Relaxed structures from a DFT study of a regular Si-Si bond near the interface of Si4O5N2 on Si(001)

They can include metastable forms and reference structures, such as a clean host or a free molecule. Learned potentials proposed many of the starting structures, and made any amorphous part.

A reaction's end (ClH7N22O54Si154), relaxed in HSE06:
238
Lattice="11.5491 0 0 0 11.5491 0 -0.5436 -0.5228 28.8671" pbc="T T T"
O 10.916 7.285 0.159
O 0.395 11.345 0.321
O 3.306 11.313 0.34
Si 10.304 11.412 0.515
Si 9.302 3.831 0.577
O 5.159 6.027 0.607
Si 4.946 11.246 0.629
Si 2.202 3.559 0.652
Si 4.579 7.534 0.672
Si 5.191 3.289 0.823
Si 9.475 7.44 0.997
Si 2.279 7.577 1.035
Si 1.849 11.344 1.131
Si 9.57 1.782 1.824
O 5.56 8.07 1.855
Si 5.473 5.233 2.045
Si 1.802 5.514 2.034
Si 9.56 9.569 1.967
Si 5.487 1.458 2.129
Si 1.848 1.825 2.232
Si 9.38 5.51 2.228
Si 5.539 9.66 2.295
Si 1.823 9.416 2.389
Si 7.588 1.711 3.262
Si 11.364 1.851 3.415
Si 11.407 5.547 3.427
Si 7.395 5.594 3.421
Si 7.624 9.642 3.392
Si 3.654 5.551 3.512
Si 11.343 9.443 3.52
Si 3.706 1.716 3.631
Si 3.695 9.559 3.746
Si 7.504 3.637 4.733
Si 7.505 7.599 4.704
Si 7.591 -0.075 4.818
Si 11.363 7.483 4.811
Si 11.372 11.438 4.783
Si 3.71 3.675 4.917
Si 11.387 3.694 4.86
Si 3.705 7.502 4.874
Si 3.652 11.442 5.055
Si 9.415 7.516 6.131
Si 1.756 3.672 6.234
Si 5.655 3.658 6.216
Si 9.423 3.689 6.157
Si 1.743 7.518 6.184
Si 5.648 7.539 6.18
Si 5.67 11.414 6.222
Si 9.486 11.431 6.189
Si 1.675 11.423 6.251
Si 9.429 5.615 7.536
Si 1.719 9.46 7.527
Si 5.626 9.463 7.543
Si 9.456 9.461 7.499
Si 1.735 1.769 7.607
Si 5.642 1.755 7.595
Si 9.467 1.784 7.561
Si 1.756 5.615 7.576
Si 5.659 5.612 7.55
Si 3.691 1.739 8.914
Si 7.558 1.751 8.94
Si 11.375 1.768 8.948
Si 3.709 5.618 8.912
Si 7.546 5.614 8.945
Si 11.364 5.618 8.921
Si 3.659 9.477 8.86
Si 7.549 9.46 8.894
Si 11.368 9.468 8.892
Si 3.672 7.582 10.247
Si -0.163 -0.176 10.291
Si 3.674 -0.187 10.268
Si 7.545 -0.186 10.285
Si -0.161 3.681 10.285
Si 3.699 3.662 10.255
Si 7.543 3.673 10.28
Si -0.162 7.573 10.265
Si 7.547 7.561 10.279
Si 5.596 -0.171 11.622
Si 1.783 3.642 11.626
Si 9.463 3.633 11.621
Si 5.612 3.672 11.623
Si 1.759 7.544 11.647
Si 5.594 7.644 11.602
Si 9.48 7.585 11.629
Si 1.773 -0.19 11.663
Si 9.466 -0.199 11.653
Si 5.544 5.679 12.847
Si 9.524 5.602 12.858
Si 1.754 1.731 13.037
Si 5.584 1.733 12.99
Si 9.427 1.712 13.009
Si 1.765 5.57 12.954
Si 1.809 9.452 13.063
Si 5.661 9.529 13.073
Si 9.479 9.469 13.077
Si 7.537 5.763 14.017
Si -0.17 5.428 14.289
Si 3.69 5.664 14.31
Si -0.208 1.608 14.368
Si 7.488 1.707 14.371
Si 3.695 1.779 14.401
Si -0.124 9.358 14.419
Si 3.751 9.494 14.454
Si 7.582 9.62 14.506
Si 7.322 3.851 15.26
Si -0.011 7.329 15.625
Si 7.592 7.531 15.555
Si 11.194 3.486 15.734
Si 3.655 3.758 15.711
Si -0.18 -0.283 15.807
Si 3.737 -0.11 15.812
Si 3.848 7.538 15.781
Si 7.621 -0.019 16.06
Si 9.043 3.853 16.734
Si 5.633 4.457 16.782
Si 9.534 7.071 16.764
H 1.719 1.644 16.938
Si 1.635 3.896 16.942
H 1.337 5.432 16.932
Si 5.84 6.806 16.908
Si 1.743 0.141 17.036
Si 1.926 7.149 17.067
Si 5.569 -0.028 17.324
N 9.309 5.412 17.401
Si 9.684 -0.041 17.478
O 8.295 2.745 17.758
O 1.344 8.196 18.187
O 5.337 10.146 18.243
O 6.054 3.967 18.322
N 5.631 1.372 18.421
O 6.367 7.005 18.449
N 9.736 7.632 18.41
O 10.249 1.106 18.544
O 1.827 3.489 18.497
Cl 3.252 6.053 18.506
O 9.465 10.231 18.45
Si 6.896 2.607 18.593
Si 9.678 6.007 18.941
Si 1.823 -0.006 19.408
O 11.116 5.466 19.446
Si 9.377 8.942 19.42
N 3.544 -0.045 19.623
Si 4.416 10.005 19.599
Si 1.778 8.488 19.727
O 3.383 8.768 19.679
Si 4.523 1.372 19.789
Si 7.141 7.084 19.869
N 1.008 1.477 20.03
Si 1.876 3.026 20.047
N 7.794 8.688 20.029
Si 10.831 1.321 20.064
O 7.404 2.326 20.092
N 8.474 5.934 20.127
N 1.162 10.08 20.126
N 3.453 2.555 20.576
O 1.278 7.186 20.637
O 7.552 -0.276 20.837
Si 0.431 5.748 20.788
O 10.366 9.048 20.753
O 5.415 9.764 20.842
O 10.121 2.515 20.904
O 1.321 4.342 20.923
H 6.115 6.852 20.889
O 10.527 0.013 20.951
Si 7.017 9.768 21.089
Si 7.036 1.214 21.233
Si -0.15 10.235 21.218
N 5.357 1.214 21.33
Si 9.012 5.667 21.732
N 10.749 5.898 22.022
H 2.902 0.538 22.09
Si 3.869 1.637 22.073
O 8.635 4.18 22.237
Si 9.238 2.69 22.277
O 7.964 1.696 22.461
O 8.085 6.712 22.551
O 7.314 9.284 22.618
O 0.475 10.4 22.713
Si 7.221 7.829 23.321
O 5.634 7.445 23.37
O 3.951 2.055 23.648
O 10.156 2.433 23.572
H 1.27 4.765 23.718
Si 10.958 6.181 23.713
O 10.803 7.761 24.081
Si 0.992 10.908 24.188
H 7.079 4.389 24.335
N 0.85 5.47 24.308
O 3.227 8.092 24.347
O 2.501 -0.044 24.364
O 9.641 5.558 24.445
O 0.051 0.571 24.674
Si 4.708 7.517 24.694
Si 3.581 1.048 24.912
N 7.824 7.756 24.923
Si 10.469 1.674 24.96
N 0.882 9.494 25.14
N 7.115 4.959 25.167
Si 8.383 6.099 25.312
O 4.902 0.262 25.421
O 4.614 6.032 25.372
Si 10.91 8.763 25.356
O 9.787 9.915 25.459
O 9.196 0.919 25.617
Si 2.197 8.502 25.551
N 5.373 8.619 25.835
O 10.97 2.796 25.993
Si 1.345 5.55 25.96
Si 7.053 8.834 26.044
N 7.266 10.554 26.039
O 3.044 1.964 26.131
Si 5.743 5.15 26.167
O 1.807 7.076 26.215
Si 8.894 11.016 26.262
O 2.477 4.474 26.386
Si 5.917 -0.084 26.656
O 10.893 7.916 26.726
O 2.957 9.369 26.668
N 5.102 3.683 26.797
N 8.876 6.167 26.935
Si 3.407 3.299 27.01
N 0.004 5.257 27.006
Si 4.451 9.097 27.187
O 6.463 1.298 27.3
Si -0.401 3.623 27.359
O 6.305 6.031 27.42
Si 10.463 6.514 27.423
O 7.454 8.38 27.556
Si 6.075 2.753 27.929
Si 7.636 6.797 27.942
N 5.093 10.537 27.888
O 9.222 11.014 27.854
O 0.72 2.842 28.206
O 4.374 7.896 28.245
O 9.894 3.61 28.343
O 7.437 3.416 28.487
H 1.22 7.285 28.544
N 3.191 2.997 28.725
